Relaxed structures from a DFT study of As on N's site at the threading edge (a-type) dislocation in GaN (P63mc)

They can include metastable forms and reference structures, such as a clean host or a free molecule. Learned potentials proposed many of the starting structures, and made any amorphous part.

The defect in the dipole's cell (AsGa340N339), relaxed in r2SCAN:
680
Lattice="27.1054 0 -0.0001 1.511 27.6512 -0.0001 0 0 10.3674" pbc="T T T"
Ga 12.813 1.771 -0.001
Ga 26.254 1.754 0
Ga 2.56 1.935 0
Ga 9.424 1.949 0
Ga 4.124 4.736 0.001
Ga 7.865 4.755 0.001
Ga 21.074 9.732 0.002
Ga 17.957 9.767 0.002
Ga 24.182 9.81 0.003
Ga 14.907 9.944 -0.001
Ga 11.893 10.133 0.001
Ga 13.499 12.899 0
Ga 10.526 13.127 0
Ga 7.514 13.288 0
Ga 15.079 15.667 0
Ga 12.079 15.866 0.002
Ga 2.896 15.976 0.001
Ga 9.046 16.017 0.003
Ga 5.969 16.058 0.002
Ga 16.664 18.437 0
Ga 25.396 18.5 -0.001
Ga 13.674 18.614 0.005
Ga 1.298 18.692 0.005
Ga 4.387 18.8 0.003
Ga 7.507 18.818 0.003
Ga 10.614 18.751 0.005
Ga 15.567 21.302 0
Ga 26.508 21.349 -0.001
Ga 2.659 21.495 0
Ga 9.116 21.545 0.001
Ga 12.335 21.453 0
Ga 5.893 21.561 0.001
Ga 21.031 23.723 0.005
Ga 17.515 23.922 0.004
Ga 24.556 23.94 0.004
Ga 14.138 24.085 0
Ga 27.954 24.109 0
Ga 4.2 24.246 0
Ga 10.806 24.23 0
Ga 7.507 24.287 0
Ga 19.341 26.502 -0.001
Ga 22.721 26.503 -0.001
Ga 15.932 26.671 0.002
Ga 26.147 26.674 0.002
Ga 2.447 26.845 0.001
Ga 12.549 26.842 0.001
Ga 5.837 26.995 -0.001
Ga 9.175 26.994 -0.001
Ga 21.039 14.897 0.132
Ga 19.508 18.264 0.074
Ga 22.555 18.285 0.076
N 17.971 9.794 1.947
N 21.077 9.756 1.946
N 24.176 9.837 1.945
N 14.905 9.954 1.947
N 11.876 10.148 1.946
N 27.211 10.052 1.942
N 3.036 10.378 1.924
N 8.942 10.421 1.925
N 5.988 10.652 1.901
N 19.519 12.523 1.932
N 22.58 12.544 1.931
N 16.505 12.704 1.941
N 25.579 12.773 1.938
N 13.508 12.918 1.945
N 1.435 13.069 1.937
N 10.532 13.139 1.939
N 4.438 13.296 1.93
N 7.526 13.317 1.931
N 18.052 15.428 1.913
N 24.017 15.471 1.912
N 15.083 15.69 1.945
N 26.974 15.788 1.941
N 12.087 15.884 1.944
N 2.886 15.993 1.94
N 9.057 16.034 1.942
N 5.97 16.072 1.941
N 16.671 18.452 1.936
N 25.386 18.51 1.934
N 13.673 18.628 1.947
N 1.297 18.702 1.945
N 4.388 18.806 1.947
N 7.51 18.824 1.947
N 10.618 18.762 1.948
N 18.573 21.183 1.926
N 23.479 21.204 1.924
N 26.585 21.351 1.949
N 19.52 1.53 1.964
N 16.188 1.588 1.965
N 22.86 1.573 1.965
N 12.812 1.749 1.964
N 26.255 1.726 1.964
N 2.564 1.91 1.967
N 9.419 1.928 1.968
N 5.995 2.089 1.974
N 17.878 4.272 1.96
N 21.165 4.256 1.959
N 24.476 4.328 1.96
N 14.581 4.369 1.961
N 0.736 4.492 1.963
N 11.239 4.538 1.964
N 4.17 4.708 1.972
N 7.817 4.729 1.973
N 19.522 6.995 1.954
N 22.735 7.016 1.954
N 16.317 7.064 1.955
N 25.96 7.133 1.954
N 13.118 7.213 1.956
N 2.095 7.361 1.952
N 9.89 7.416 1.954
N 5.212 7.798 1.952
N 6.781 7.809 1.952
N 21.037 15.218 2.004
N 19.544 18.156 1.975
N 22.516 18.175 1.975
N 15.485 21.309 1.951
N 2.682 21.489 1.952
N 9.113 21.541 1.954
N 12.312 21.453 1.953
N 5.9 21.554 1.954
N 21.031 23.653 1.981
N 17.504 23.901 1.969
N 24.566 23.916 1.968
N 14.132 24.068 1.961
N 27.96 24.087 1.961
N 4.201 24.226 1.96
N 10.806 24.214 1.961
N 7.507 24.271 1.961
N 19.347 26.467 1.97
N 22.716 26.466 1.97
N 15.933 26.644 1.966
N 26.147 26.642 1.965
N 2.447 26.816 1.964
N 12.55 26.818 1.964
N 5.833 26.969 1.966
N 9.179 26.97 1.967
Ga 21.037 17.082 2.506
Ga 19.915 19.988 2.503
Ga 22.14 20.005 2.5
Ga 17.847 0.678 2.591
Ga 21.193 0.676 2.591
Ga 14.465 0.832 2.593
Ga 24.59 0.828 2.593
Ga 0.893 1.002 2.594
Ga 11.08 1.006 2.594
Ga 4.311 1.172 2.591
Ga 7.679 1.174 2.591
Ga 16.212 3.437 2.592
Ga 19.518 3.378 2.592
Ga 22.833 3.419 2.592
Ga 12.875 3.589 2.593
Ga 26.191 3.563 2.593
Ga 2.487 3.75 2.597
Ga 9.496 3.771 2.597
Ga 5.996 3.968 2.597
Ga 17.904 6.115 2.593
Ga 21.135 6.097 2.593
Ga 14.679 6.213 2.592
Ga 24.378 6.168 2.592
Ga 0.535 6.328 2.591
Ga 11.446 6.379 2.591
Ga 3.82 6.532 2.592
Ga 8.174 6.556 2.594
Ga 19.516 8.832 2.595
Ga 16.393 8.905 2.596
Ga 22.653 8.852 2.596
Ga 25.765 8.969 2.597
Ga 13.321 9.058 2.595
Ga 1.702 9.187 2.596
Ga 10.29 9.249 2.597
Ga 4.611 9.555 2.59
Ga 7.378 9.572 2.59
Ga 17.967 11.625 2.597
Ga 21.057 11.585 2.595
Ga 24.143 11.667 2.597
Ga 14.944 11.799 2.593
Ga 27.153 11.896 2.59
Ga 11.945 12 2.593
Ga 3.007 12.199 2.592
Ga 8.973 12.243 2.593
Ga 5.988 12.408 2.592
Ga 19.47 14.335 2.603
Ga 22.616 14.356 2.603
Ga 16.499 14.541 2.586
Ga 25.582 14.609 2.584
Ga 13.523 14.767 2.592
Ga 1.438 14.901 2.591
Ga 10.529 14.971 2.593
Ga 4.447 15.1 2.594
Ga 7.507 15.121 2.595
Ga 18.026 17.241 2.577
Ga 24.046 17.283 2.576
Ga 15.116 17.537 2.596
Ga 26.951 17.624 2.596
Ga 12.107 17.721 2.594
Ga 2.869 17.815 2.595
Ga 5.954 17.892 2.594
Ga 9.05 17.857 2.595
Ga 16.978 20.271 2.587
Ga 25.086 20.321 2.586
Ga 1.121 20.524 2.588
Ga 13.854 20.459 2.588
Ga 4.309 20.632 2.59
Ga 10.69 20.591 2.59
Ga 7.504 20.653 2.591
Ga 19.151 22.936 2.595
Ga 22.913 22.954 2.594
Ga 15.758 23.128 2.586
Ga 26.321 23.165 2.586
Ga 2.565 23.316 2.588
Ga 12.43 23.283 2.588
Ga 5.866 23.387 2.59
Ga 9.143 23.374 2.59
Ga 21.03 25.556 2.588
Ga 17.593 25.732 2.592
Ga 24.477 25.743 2.592
Ga 14.201 25.901 2.592
Ga 27.89 25.916 2.592
Ga 4.17 26.065 2.591
Ga 7.506 26.113 2.591
Ga 10.834 26.055 2.591
N 21.038 17.015 4.447
N 17.909 6.121 4.545
N 21.128 6.106 4.545
N 14.704 6.213 4.544
N 24.352 6.175 4.544
N 0.453 6.32 4.541
N 11.531 6.365 4.542
N 3.564 6.49 4.521
N 8.437 6.512 4.522
N 19.514 8.831 4.539
N 16.396 8.897 4.539
N 22.646 8.851 4.538
N 13.339 9.042 4.537
N 25.748 8.96 4.536
N 1.664 9.166 4.531
N 10.332 9.225 4.534
N 4.54 9.54 4.502
N 7.453 9.557 4.503
N 17.96 11.615 4.534
N 21.056 11.581 4.532
N 24.148 11.657 4.533
N 14.936 11.781 4.535
N 27.16 11.88 4.532
N 11.941 11.979 4.536
N 3.005 12.193 4.523
N 8.979 12.236 4.525
N 5.989 12.372 4.512
N 19.464 14.318 4.515
N 22.624 14.34 4.515
N 16.491 14.526 4.529
N 25.593 14.596 4.527
N 13.515 14.747 4.536
N 1.446 14.89 4.53
N 10.522 14.959 4.534
N 4.454 15.084 4.529
N 7.5 15.105 4.529
N 18.053 17.229 4.495
N 24.023 17.273 4.494
N 15.139 17.521 4.54
N 26.93 17.614 4.537
N 12.115 17.71 4.54
N 2.861 17.807 4.537
N 9.047 17.849 4.539
N 5.95 17.886 4.538
N 20.25 19.904 4.526
N 21.811 19.916 4.523
N 17.135 20.254 4.545
N 24.933 20.307 4.543
N 13.903 20.455 4.548
N 28.179 20.525 4.546
N 4.294 20.636 4.546
N 10.702 20.592 4.547
N 7.502 20.657 4.546
N 17.844 0.701 4.558
N 21.196 0.702 4.558
N 14.466 0.855 4.556
N 24.588 0.856 4.556
N 0.89 1.03 4.558
N 11.082 1.03 4.558
N 4.315 1.205 4.562
N 7.675 1.205 4.562
N 19.518 3.395 4.553
N 22.83 3.44 4.552
N 16.213 3.453 4.553
N 12.884 3.603 4.553
N 26.182 3.584 4.553
N 2.474 3.765 4.56
N 9.51 3.781 4.561
N 5.996 4.027 4.573
N 19.203 22.956 4.566
N 22.863 22.976 4.564
N 15.781 23.134 4.556
N 26.299 23.176 4.555
N 2.557 23.333 4.552
N 12.437 23.296 4.553
N 5.863 23.402 4.551
N 9.144 23.387 4.552
N 21.031 25.588 4.565
N 17.599 25.75 4.56
N 24.471 25.766 4.559
N 14.204 25.922 4.556
N 27.886 25.943 4.556
N 4.172 26.092 4.556
N 7.506 26.134 4.555
N 10.832 26.078 4.557
Ga 4.885 7.716 5.086
Ga 7.111 7.732 5.088
Ga 21.038 15.215 5.074
Ga 19.622 18.126 5.063
Ga 22.442 18.144 5.062
Ga 16.185 1.613 5.183
Ga 19.519 1.554 5.183
Ga 22.862 1.602 5.183
Ga 12.815 1.771 5.183
Ga 26.252 1.754 5.184
Ga 2.559 1.935 5.184
Ga 9.424 1.948 5.183
Ga 5.996 2.122 5.181
Ga 17.879 4.288 5.182
Ga 21.162 4.275 5.182
Ga 24.469 4.348 5.18
Ga 14.587 4.383 5.18
Ga 0.715 4.507 5.178
Ga 11.259 4.547 5.178
Ga 4.124 4.736 5.184
Ga 7.866 4.755 5.185
Ga 19.521 7.003 5.182
Ga 22.721 7.025 5.182
Ga 16.329 7.068 5.181
Ga 25.915 7.138 5.179
Ga 13.164 7.211 5.179
Ga 1.948 7.352 5.179
Ga 10.041 7.404 5.18
Ga 17.969 9.792 5.185
Ga 21.074 9.758 5.184
Ga 24.17 9.836 5.185
Ga 14.909 9.944 5.184
Ga 27.196 10.044 5.184
Ga 11.894 10.133 5.184
Ga 3.013 10.377 5.179
Ga 8.968 10.418 5.18
Ga 5.99 10.576 5.168
Ga 19.514 12.52 5.191
Ga 22.585 12.542 5.191
Ga 16.495 12.693 5.183
Ga 25.59 12.764 5.182
Ga 13.501 12.899 5.183
Ga 1.444 13.059 5.182
Ga 10.527 13.127 5.184
Ga 4.452 13.268 5.183
Ga 7.514 13.289 5.184
Ga 18.049 15.422 5.195
Ga 24.023 15.466 5.195
Ga 15.078 15.666 5.183
Ga 26.981 15.769 5.182
Ga 12.08 15.866 5.187
Ga 2.895 15.976 5.186
Ga 9.047 16.017 5.187
Ga 5.969 16.058 5.186
Ga 16.728 18.417 5.194
Ga 25.333 18.479 5.194
Ga 13.696 18.61 5.188
Ga 1.276 18.688 5.188
Ga 10.621 18.75 5.188
Ga 4.38 18.798 5.187
Ga 7.507 18.818 5.187
Ga 18.843 21.131 5.189
Ga 23.217 21.153 5.187
Ga 15.574 21.291 5.182
Ga 26.5 21.337 5.181
Ga 2.655 21.492 5.184
Ga 9.117 21.544 5.185
Ga 12.338 21.451 5.184
Ga 5.892 21.56 5.184
Ga 21.031 23.711 5.189
Ga 17.52 23.908 5.188
Ga 24.55 23.926 5.188
Ga 14.141 24.08 5.184
Ga 27.951 24.104 5.184
Ga 4.198 24.245 5.183
Ga 10.807 24.229 5.184
Ga 7.507 24.286 5.184
Ga 19.343 26.498 5.183
Ga 22.72 26.5 5.183
Ga 15.935 26.667 5.186
Ga 26.144 26.671 5.186
Ga 2.446 26.844 5.184
Ga 12.55 26.84 5.184
Ga 5.836 26.994 5.183
Ga 9.175 26.993 5.183
N 21.037 15.218 6.976
N 19.525 18.153 6.966
N 22.535 18.172 6.964
N 19.52 1.53 7.147
N 16.188 1.588 7.148
N 22.86 1.573 7.148
N 12.812 1.748 7.148
N 26.255 1.726 7.147
N 17.878 4.272 7.143
N 21.165 4.257 7.143
N 24.476 4.329 7.144
N 14.581 4.369 7.144
N 0.735 4.492 7.146
N 11.239 4.537 7.148
N 19.522 6.996 7.137
N 22.735 7.017 7.137
N 16.318 7.066 7.137
N 25.959 7.135 7.137
N 13.118 7.214 7.139
N 2.095 7.361 7.136
N 9.891 7.416 7.137
N 5.212 7.798 7.135
N 6.781 7.809 7.136
N 17.973 9.799 7.127
N 21.077 9.758 7.127
N 24.174 9.841 7.126
N 14.905 9.956 7.132
N 11.877 10.148 7.129
N 27.211 10.054 7.127
N 3.035 10.378 7.108
N 8.942 10.421 7.109
N 5.988 10.652 7.085
N 19.523 12.535 7.122
N 22.576 12.556 7.121
N 16.505 12.708 7.125
N 25.579 12.778 7.122
N 13.509 12.918 7.128
N 1.435 13.069 7.12
N 10.533 13.139 7.123
N 4.438 13.296 7.114
N 7.526 13.317 7.115
N 18.061 15.439 7.132
N 24.008 15.482 7.131
N 15.087 15.687 7.127
N 26.97 15.785 7.123
N 12.089 15.883 7.128
N 2.885 15.993 7.124
N 9.058 16.034 7.126
N 5.969 16.071 7.125
N 16.685 18.448 7.129
N 25.372 18.506 7.127
N 13.679 18.627 7.129
N 1.291 18.701 7.126
N 4.386 18.805 7.129
N 7.51 18.824 7.13
N 10.62 18.761 7.13
N 18.588 21.17 7.117
N 23.465 21.191 7.115
N 15.489 21.308 7.133
N 26.582 21.35 7.131
N 2.681 21.488 7.136
N 9.113 21.54 7.138
N 12.313 21.452 7.137
N 5.899 21.554 7.137
N 14.132 24.067 7.145
N 27.96 24.086 7.144
N 4.201 24.226 7.144
N 10.806 24.214 7.145
N 7.507 24.271 7.144
N 15.934 26.643 7.149
N 26.146 26.641 7.148
N 2.447 26.816 7.147
N 12.55 26.818 7.148
N 5.833 26.969 7.15
N 2.563 1.91 7.151
N 9.419 1.928 7.151
N 5.995 2.089 7.158
N 4.17 4.708 7.156
N 7.817 4.729 7.157
N 21.03 23.649 7.165
N 17.506 23.896 7.151
N 24.563 23.911 7.15
N 19.348 26.465 7.154
N 22.716 26.465 7.153
N 9.179 26.97 7.15
Ga 21.037 17.088 7.366
Ga 22.139 19.954 7.649
Ga 19.916 19.937 7.654
Ga 17.847 0.677 7.775
Ga 21.193 0.675 7.775
Ga 14.466 0.831 7.776
Ga 24.59 0.827 7.776
Ga 0.892 1.001 7.777
Ga 11.08 1.006 7.777
Ga 4.31 1.172 7.775
Ga 7.679 1.174 7.775
Ga 16.212 3.437 7.775
Ga 19.518 3.378 7.775
Ga 22.833 3.419 7.775
Ga 12.876 3.589 7.776
Ga 26.191 3.563 7.776
Ga 2.487 3.75 7.78
Ga 9.496 3.771 7.78
Ga 5.996 3.968 7.781
Ga 17.904 6.115 7.776
Ga 21.135 6.098 7.775
Ga 14.68 6.213 7.775
Ga 24.378 6.169 7.775
Ga 0.534 6.328 7.774
Ga 11.446 6.38 7.775
Ga 3.82 6.533 7.776
Ga 8.174 6.556 7.777
Ga 19.516 8.834 7.777
Ga 16.395 8.906 7.778
Ga 22.653 8.854 7.777
Ga 25.763 8.97 7.778
Ga 13.322 9.059 7.779
Ga 1.702 9.187 7.78
Ga 10.29 9.249 7.781
Ga 4.611 9.555 7.774
Ga 7.378 9.572 7.773
Ga 17.97 11.631 7.773
Ga 21.057 11.586 7.774
Ga 24.14 11.673 7.773
Ga 14.945 11.801 7.778
Ga 27.151 11.898 7.776
Ga 11.946 12 7.776
Ga 3.007 12.2 7.775
Ga 8.973 12.243 7.776
Ga 5.988 12.409 7.776
Ga 19.526 14.362 7.763
Ga 22.56 14.382 7.763
Ga 16.506 14.544 7.779
Ga 25.575 14.612 7.778
Ga 13.527 14.767 7.776
Ga 1.435 14.9 7.775
Ga 10.53 14.971 7.777
Ga 4.446 15.1 7.778
Ga 7.507 15.121 7.778
Ga 18.076 17.272 7.772
Ga 23.995 17.313 7.772
Ga 15.125 17.534 7.774
Ga 26.943 17.622 7.774
Ga 12.111 17.721 7.776
Ga 2.865 17.816 7.777
Ga 5.954 17.892 7.777
Ga 9.051 17.858 7.777
Ga 16.981 20.272 7.77
Ga 25.083 20.322 7.769
Ga 1.119 20.523 7.77
Ga 13.857 20.457 7.77
Ga 4.309 20.631 7.773
Ga 10.69 20.591 7.773
Ga 7.504 20.652 7.774
Ga 19.155 22.93 7.775
Ga 22.909 22.948 7.774
Ga 15.758 23.127 7.768
Ga 26.321 23.164 7.768
Ga 2.565 23.315 7.772
Ga 12.431 23.282 7.772
Ga 5.866 23.386 7.773
Ga 9.144 23.374 7.773
Ga 21.031 25.554 7.772
Ga 17.593 25.729 7.774
Ga 24.476 25.741 7.774
Ga 14.201 25.901 7.775
Ga 27.89 25.916 7.775
Ga 4.17 26.064 7.774
Ga 7.506 26.113 7.774
Ga 10.835 26.054 7.774
As 21.041 16.902 9.59
N 17.843 0.704 9.742
N 21.196 0.704 9.741
N 14.465 0.857 9.739
N 24.59 0.858 9.739
N 0.892 1.031 9.741
N 11.081 1.03 9.741
N 4.316 1.205 9.745
N 7.675 1.206 9.746
N 19.517 3.394 9.736
N 22.831 3.439 9.736
N 16.212 3.453 9.736
N 12.882 3.603 9.736
N 26.183 3.583 9.736
N 2.476 3.764 9.744
N 9.51 3.782 9.745
N 17.906 6.116 9.729
N 21.128 6.101 9.728
N 14.7 6.209 9.727
N 24.355 6.17 9.727
N 0.457 6.316 9.723
N 11.53 6.366 9.725
N 3.564 6.49 9.705
N 8.437 6.512 9.706
N 19.509 8.819 9.722
N 22.65 8.838 9.721
N 16.385 8.883 9.72
N 25.759 8.946 9.717
N 13.337 9.041 9.721
N 1.666 9.166 9.715
N 10.331 9.225 9.717
N 4.54 9.539 9.686
N 7.454 9.557 9.686
N 21.056 11.547 9.715
N 17.928 11.576 9.709
N 24.181 11.617 9.708
N 14.933 11.783 9.719
N 27.162 11.882 9.716
N 11.94 11.979 9.72
N 3.006 12.193 9.707
N 8.978 12.236 9.708
N 5.99 12.372 9.696
N 19.448 14.228 9.701
N 22.64 14.249 9.701
N 16.497 14.532 9.716
N 25.584 14.603 9.714
N 13.515 14.747 9.721
N 1.445 14.889 9.715
N 10.521 14.959 9.718
N 4.454 15.083 9.712
N 7.5 15.104 9.713
N 18.011 17.285 9.705
N 24.063 17.33 9.704
N 15.101 17.518 9.717
N 26.968 17.612 9.714
N 12.101 17.71 9.722
N 2.875 17.807 9.719
N 9.044 17.849 9.721
N 5.953 17.886 9.72
N 20.245 19.956 9.72
N 21.814 19.968 9.717
N 17.126 20.27 9.729
N 24.942 20.324 9.727
N 13.899 20.457 9.732
N 28.183 20.528 9.73
N 4.296 20.637 9.729
N 10.7 20.593 9.73
N 7.502 20.657 9.729
N 19.197 22.987 9.745
N 22.869 23.007 9.743
N 15.777 23.142 9.739
N 26.303 23.184 9.738
N 2.558 23.335 9.736
N 12.436 23.298 9.736
N 5.864 23.403 9.735
N 9.144 23.388 9.735
N 21.031 25.596 9.749
N 17.595 25.76 9.742
N 24.474 25.775 9.741
N 14.202 25.925 9.74
N 27.888 25.946 9.739
N 4.173 26.093 9.74
N 7.506 26.135 9.739
N 10.831 26.079 9.74
N 5.996 4.028 9.757
Ga 4.886 7.716 10.27
Ga 7.111 7.732 10.271
Ga 18.076 15.436 10.346
Ga 23.993 15.481 10.346
Ga 16.184 1.614 10.366
Ga 19.519 1.553 10.366
Ga 22.863 1.602 10.366
Ga 5.996 2.123 10.364
Ga 17.878 4.285 10.365
Ga 21.162 4.271 10.365
Ga 24.47 4.345 10.364
Ga 14.585 4.381 10.364
Ga 0.718 4.505 10.362
Ga 11.259 4.547 10.361
Ga 19.519 6.994 10.366
Ga 22.723 7.016 10.365
Ga 16.324 7.06 10.365
Ga 25.92 7.13 10.363
Ga 13.163 7.211 10.362
Ga 1.949 7.352 10.363
Ga 10.041 7.404 10.364
Ga 27.197 10.044 10.366
Ga 3.014 10.377 10.363
Ga 8.968 10.418 10.363
Ga 5.99 10.576 10.351
Ga 19.483 12.441 10.365
Ga 22.617 12.462 10.366
Ga 16.495 12.695 10.364
Ga 25.589 12.767 10.363
Ga 1.446 13.059 10.366
Ga 4.453 13.268 10.366
Ga 26.979 15.77 10.366
Ga 18.835 21.174 10.365
Ga 23.225 21.196 10.363
